Relaxed surfaces of Ti9Ni2Ru18B8 (P4/mbm)

Miller indices refer to the conventional cell with roughly a = 17.6 Å, c = 3.0 Å. A slab's termination, or an adsorbate's site, needn't be the most stable one. Unless it was free, the lattice is the bulk crystal's, which may come from another functional.

A (100) slab (16 B, 4 Ni, 36 Ru and 18 Ti atoms, net moment 6.9 μB), relaxed in r2SCAN with the first 37 atoms held:
74
Lattice="2.9799 0 0 0 17.4685 0 0 0 31.5492" pbc="T T F"
Ru 1.49 10.152 11.617
Ru 1.49 1.418 11.817
Ru 1.49 5.8 12.404
Ti 0 3.454 12.631
Ti 0 8.115 12.802
B 0 10.843 13.108
Ru 1.49 12.415 13.15
Ti 0 14.474 13.09
Ru 1.49 16.564 13.13
B 0 0.645 13.237
B 0 5.758 13.976
Ru 1.49 9.935 14.359
Ru 1.49 1.4 14.684
Ru 1.49 4.267 14.666
Ru 1.49 7.009 14.883
Ru 1.49 14.514 15.18
Ni 0 16.618 15.234
B 0 2.847 15.439
Ti 0 12.016 15.465
Ti 0 8.734 16.084
Ti 0 5.452 16.703
B 0 14.622 16.73
Ni 0 0.85 16.935
Ru 1.49 2.955 16.989
Ru 1.49 10.46 17.285
Ru 1.49 13.201 17.502
Ru 1.49 16.068 17.485
Ru 1.49 7.533 17.81
B 0 11.711 18.193
B 0 16.823 18.931
Ru 1.49 0.904 19.039
Ru 1.49 5.054 19.019
Ti 0 2.995 19.079
B 0 6.626 19.061
Ti 0 9.353 19.366
Ti 0 14.015 19.538
Ru 1.49 11.669 19.765
Ti 0 0.03 7.436
Ti 0 3.454 8.23
Ru 1.49 5.543 8.178
Ni 0 7.876 8.325
B 0 11.555 8.401
Ru 1.49 12.998 8.734
Ru 1.49 15.904 8.657
Ru 1.49 10.174 8.82
Ru 1.49 1.283 9.01
B 0 14.517 9.378
Ti 0 5.798 10.224
B 0 9.376 10.232
Ru 1.49 3.697 10.348
Ru 1.49 7.837 10.341
B 0 2.106 10.37
Ti 0 16.844 10.68
Ti 0 12.209 10.794
Ru 1.49 14.515 11.004
Ru 1.49 16.051 20.361
Ru 1.49 7.303 20.541
Ru 1.49 2.963 21.153
Ti 0 0.66 21.408
Ti 0 5.236 21.378
Ru 1.49 9.621 21.821
Ru 1.49 13.782 21.805
B 0 8.081 21.935
B 0 15.439 21.88
Ti 0 11.683 21.957
B 0 2.813 22.819
Ru 1.49 16.264 23.117
Ru 1.49 7.232 23.32
Ru 1.49 1.406 23.356
Ru 1.49 4.394 23.447
B 0 5.835 23.759
Ni 0 9.581 23.83
Ti 0 14.057 23.889
Ru 1.49 11.957 23.996

A (110) slab (16 B, 4 Ni, 36 Ru and 18 Ti atoms, net moment 7.9 μB), relaxed in r2SCAN with the first 23 atoms held:
74
Lattice="2.9799 0 0 0 24.7041 0 0 0 25.8495" pbc="T T F"
Ru 1.49 4.161 11.37
Ru 1.49 8.191 11.37
Ru 1.49 12.723 11.457
Ru 1.49 24.333 11.457
Ti 0 15.111 11.643
Ti 0 18.528 11.585
Ti 0 21.946 11.643
Ti 0 6.176 12.234
B 0 3.596 12.912
B 0 8.756 12.912
Ru 1.49 17.03 12.999
Ru 1.49 20.026 12.999
Ru 1.49 2.069 13.155
Ru 1.49 10.283 13.155
Ti 0 0 13.526
Ti 0 12.352 13.526
Ru 1.49 14.421 13.897
Ru 1.49 22.635 13.897
Ru 1.49 4.678 14.054
Ru 1.49 7.674 14.054
B 0 15.948 14.14
B 0 21.108 14.14
Ti 0 18.528 14.818
Ti 0 1.967 7.394
Ti 0 10.385 7.394
Ru 1.49 16.214 7.36
Ru 1.49 20.842 7.36
Ti 0 13.942 7.528
Ti 0 23.114 7.528
Ni 0 4.967 7.604
Ni 0 7.386 7.604
Ni 0 18.528 8.482
Ru 1.49 0.449 8.719
Ru 1.49 11.903 8.719
Ru 1.49 3.351 8.774
Ru 1.49 9.001 8.774
B 0 16.161 8.81
B 0 20.895 8.81
Ru 1.49 6.176 9.397
Ru 1.49 14.529 9.452
Ru 1.49 22.527 9.452
B 0 4.619 9.854
B 0 7.733 9.854
B 0 12.986 9.94
B 0 24.07 9.94
Ru 1.49 17.099 10.048
Ru 1.49 19.957 10.048
Ti 0 1.841 10.774
Ti 0 10.511 10.774
Ti 0 2.635 15.405
Ti 0 9.718 15.405
Ti 0 6.176 15.464
Ru 1.49 0.354 15.563
Ru 1.49 11.998 15.563
Ru 1.49 16.49 15.681
Ru 1.49 20.566 15.681
Ti 0 14.283 16.199
Ti 0 22.773 16.199
Ru 1.49 4.644 17.007
Ru 1.49 7.708 17.007
B 0 0.388 17.22
B 0 11.964 17.22
B 0 16.915 17.311
B 0 20.141 17.311
Ru 1.49 18.528 17.483
Ru 1.49 1.978 17.652
B 0 3.44 17.73
B 0 8.912 17.73
Ru 1.49 10.374 17.652
Ru 1.49 13.235 17.99
Ru 1.49 23.821 17.99
Ni 0 6.176 18.244
Ru 1.49 15.776 18.256
Ru 1.49 21.28 18.256
